Relaxed crystal structures

MoIBr3 (P2/m), relaxed in r2SCAN+rVV10:
{"group": "P2/m", "cell": {"a": 6.671, "b": 8.128, "c": 6.154, "beta": 95.61}, "sites": [["Mo", "1a", 0, 0, 0], ["Mo", "1c", 0, 0, 0.5], ["Br", "2m", 0.313, 0, 0.2811], ["Br", "4o", 0.8431, 0.2226, 0.2322], ["I", "2n", 0.3663, 0.5, 0.3228]]}

MoIBr3 (P-1), relaxed in r2SCAN+rVV10:
{"group": "P-1", "cell": {"a": 6.182, "b": 6.688, "c": 15.689, "alpha": 91.87, "beta": 98.14, "gamma": 92.16}, "sites": [["Mo", "2i", 0.0529, 0.274, 0.1817], ["Mo", "2i", 0.4153, 0.7266, 0.8178], ["I", "2i", 0.1684, 0.3872, 0.5331], ["I", "2i", 0.4184, 0.9267, 0.4207], ["Br", "2i", 0.1418, 0.8723, 0.6991], ["Br", "2i", 0.1692, 0.4078, 0.818], ["Br", "2i", 0.2312, 0.9006, 0.9361], ["Br", "2i", 0.2839, 0.4125, 0.0678], ["Br", "2i", 0.3077, 0.9676, 0.1846], ["Br", "2i", 0.3638, 0.4378, 0.2939]]}

KTiBr3 (Pnma), relaxed in r2SCAN+rVV10:
{"group": "Pnma", "cell": {"a": 6.359, "b": 7.353, "c": 12.518}, "sites": [["K", "4c", 0.2267, 0.25, 0.9051], ["Ti", "4c", 0.095, 0.25, 0.2502], ["Br", "4c", 0.3466, 0.25, 0.4214], ["Br", "8d", 0.3455, 0.5024, 0.1641]]}
